Relaxed crystal structures

CaGa2O4 (Pna21), relaxed in HSE06:
{"group": "Pna2_1", "cell": {"a": 10.334, "b": 7.781, "c": 9.173}, "sites": [["Ca", "4a", 0.1128, 0.0075, 0], ["Ca", "4a", 0.1817, 0.4971, 0.0467], ["Ga", "4a", 0.0953, 0.6834, 0.669], ["Ga", "4a", 0.1143, 0.2847, 0.6697], ["Ga", "4a", 0.1312, 0.692, 0.3423], ["Ga", "4a", 0.1507, 0.2417, 0.343], ["O", "4a", 0.0303, 0.4773, 0.6065], ["O", "4a", 0.0393, 0.2379, 0.8475], ["O", "4a", 0.0454, 0.1761, 0.1926], ["O", "4a", 0.0899, 0.1375, 0.5122], ["O", "4a", 0.1835, 0.6528, 0.8388], ["O", "4a", 0.1977, 0.4707, 0.3192], ["O", "4a", 0.206, 0.7472, 0.5199], ["O", "4a", 0.206, 0.7915, 0.1761]]}
